Relaxed surfaces of GeHg2S4 (I-4)

Miller indices refer to the conventional cell with roughly a = 5.5 Å, c = 10.9 Å. A slab's termination, or an adsorbate's site, needn't be the most stable one. Unless it was free, the lattice is the bulk crystal's, which may come from another functional.

A (001) slab (6 Ge, 12 Hg and 24 S atoms), relaxed in r2SCAN+rVV10 with the first 16 atoms held:
42
Lattice="7.749 0 0 0 7.749 0 0 0 30.4333" pbc="T T F"
Hg 5.812 1.937 12.501
Hg 1.937 5.812 12.501
S 0.243 1.725 13.825
S 3.632 2.15 13.825
S 4.117 5.599 13.825
S 7.506 6.024 13.825
Ge 0 0 15.217
Hg 3.875 0 15.217
Hg 0 3.875 15.217
Ge 3.875 3.875 15.217
S 6.024 0.243 16.608
S 5.599 3.632 16.608
S 2.15 4.117 16.608
S 1.725 7.506 16.608
Hg 1.937 1.937 17.932
Hg 5.812 5.812 17.932
Hg 5.812 5.812 8.121
S 3.903 1.636 8.258
S 7.721 2.239 8.258
S 0.365 5.653 8.41
S 3.51 5.971 8.41
Ge 3.777 0.071 9.746
Ge 0.098 3.804 9.746
Hg 7.711 0.338 9.823
Hg 3.912 3.536 9.823
S 6.074 4.11 11.119
S 5.549 7.514 11.119
S 2.112 0.24 11.216
S 1.762 3.634 11.216
S 0.24 5.636 19.218
S 3.634 5.987 19.218
S 4.11 1.675 19.315
S 7.514 2.199 19.315
Hg 0.338 0.037 20.61
Hg 3.536 3.837 20.61
Ge 0.071 3.972 20.687
Ge 3.804 7.651 20.687
S 5.97 4.239 22.023
S 5.653 7.384 22.023
S 2.239 0.028 22.175
S 1.635 3.846 22.175
Hg 5.812 1.937 22.312

A (100) slab (8 Ge, 16 Hg and 32 S atoms), relaxed in r2SCAN+rVV10 with the first 22 atoms held:
56
Lattice="5.4794 0 0 0 21.7244 0 0 0 25.0988" pbc="T T F"
S 1.348 4.04 10.858
S 1.348 14.902 10.858
S 4.431 1.391 11.158
S 3.788 6.822 11.201
S 4.431 12.253 11.158
S 3.788 17.685 11.201
S 1.391 9.471 11.501
S 1.391 20.333 11.501
Ge 0 0 12.549
Hg 2.74 2.716 12.549
Hg 0 5.431 12.549
Ge 0 10.862 12.549
Hg 2.74 13.578 12.549
Hg 0 16.293 12.549
S 4.088 9.471 13.597
S 4.088 20.333 13.597
S 1.048 1.391 13.941
S 1.692 6.822 13.898
S 1.048 12.253 13.941
S 1.692 17.685 13.898
S 4.131 4.04 14.241
S 4.131 14.902 14.241
S 4.633 8.491 7.502
Hg 2.896 10.034 7.622
S 1.167 11.606 7.699
Hg 0.226 4.905 8.103
S 2.02 6.414 8.135
S 4.152 21.305 8.054
S 1.366 1.769 8.204
Hg 2.624 13.326 8.258
S 1.809 17.676 8.297
S 3.793 3.57 8.447
S 4.17 15.06 8.61
Ge 4.867 1.459 8.89
Hg 2.189 21.376 9.514
Hg 0.105 9.059 9.573
Ge 2.758 16.296 9.75
Hg 0.116 18.42 9.788
Ge 2.826 5.384 9.919
Ge 2.653 16.247 15.18
Ge 2.721 5.434 15.348
Hg 5.364 7.557 15.31
Hg 5.374 19.921 15.526
Hg 3.291 10.514 15.585
Ge 0.612 12.321 16.208
S 1.31 4.198 16.489
S 1.686 14.432 16.652
Hg 2.856 2.464 16.841
S 3.67 6.814 16.802
S 4.114 12.631 16.894
S 1.327 10.443 17.045
Hg 5.254 15.767 16.996
S 3.459 17.276 16.964
S 4.312 0.743 17.4
Hg 2.583 20.896 17.477
S 0.846 19.353 17.597

A (105) slab (6 Ge, 12 Hg and 24 S atoms), relaxed in r2SCAN+rVV10 with the first 17 atoms held:
42
Lattice="5.4794 0 0 -2.7397 14.7358 0 0 0 26.6976" pbc="T T F"
S -1.348 9.013 11.109
Hg 2.74 5.004 11.274
S 4.431 0.716 11.55
Hg 0 11.099 11.779
S 1.348 7.065 11.881
S -1.692 12.865 12.575
Ge 2.74 8.552 12.789
S 4.131 3.92 13.129
Hg 0 14.646 13.293
S 1.692 10.358 13.569
Hg 0 6.005 13.798
S 1.348 1.971 13.901
S 3.788 7.771 14.595
Ge 2.74 3.458 14.808
S 1.391 13.562 15.148
Hg 0 9.553 15.313
S 1.692 5.265 15.589
S 1.139 4.65 6.978
Hg 1.086 6.956 7.438
S 0.945 9.26 7.675
S 3.865 2.562 7.774
Hg -0.116 0.824 8.172
Ge -0.19 4.162 8.658
S -1.329 14.047 9.087
S 4.158 5.874 9.345
Hg 2.488 9.375 9.422
S 1.365 12.085 9.842
Hg 2.611 1.611 10.099
S 0.855 3.323 10.495
Ge 2.675 13.54 10.799
S -1.353 11.619 15.82
Hg 0.099 0.77 16.005
S 3.85 2.684 16.567
Ge 0.008 13.122 16.88
Hg -0.212 4.716 17.115
S 1.122 8.244 17.152
S 1.642 0.059 17.741
Hg 2.852 11.006 17.914
Ge -0.539 8.001 18.492
S 0.967 12.309 18.658
S 4.313 5.994 18.934
S -1.594 9.448 19.6

A (001) slab (8 Ge, 16 Hg and 32 S atoms), relaxed in r2SCAN+rVV10 with the first 18 atoms held:
56
Lattice="7.749 0 0 0 7.749 0 0 0 35.8644" pbc="T T F"
Ge 0 0 15.217
Hg 3.875 0 15.217
Hg 0 3.875 15.217
Ge 3.875 3.875 15.217
S 6.024 0.243 16.608
S 5.599 3.632 16.608
S 2.15 4.117 16.608
S 1.725 7.506 16.608
Hg 1.937 1.937 17.932
Hg 5.812 5.812 17.932
S 4.117 1.725 19.256
S 7.506 2.15 19.256
S 0.243 5.599 19.256
S 3.632 6.024 19.256
Hg 0 0 20.648
Ge 3.875 0 20.648
Ge 0 3.875 20.648
Hg 3.875 3.875 20.648
Hg 5.812 5.812 8.123
S 3.904 1.636 8.258
S 7.72 2.238 8.258
S 0.365 5.655 8.41
S 3.509 5.969 8.41
Ge 3.775 0.071 9.744
Ge 0.099 3.804 9.744
Hg 7.71 0.339 9.824
Hg 3.914 3.535 9.824
S 6.076 4.112 11.117
S 5.547 7.511 11.117
S 2.113 0.238 11.218
S 1.761 3.637 11.218
Hg 5.812 1.937 12.493
Hg 1.937 5.812 12.511
S 0.235 1.724 13.821
S 3.639 2.15 13.821
S 4.125 5.598 13.828
S 7.498 6.025 13.828
S 2.151 0.251 22.037
S 1.724 3.624 22.037
S 6.025 4.11 22.043
S 5.599 7.514 22.043
Hg 5.812 1.937 23.372
Hg 1.937 5.812 23.354
S 4.112 5.636 24.647
S 7.511 5.988 24.647
S 0.238 1.673 24.748
S 3.637 2.202 24.748
Hg 4.214 0.039 26.04
Hg 7.41 3.835 26.04
Ge 3.945 3.974 26.12
Ge 7.678 7.65 26.12
S 2.094 4.24 27.455
S 1.78 7.384 27.455
S 6.113 0.029 27.607
S 5.51 3.845 27.607
Hg 1.937 1.937 27.741
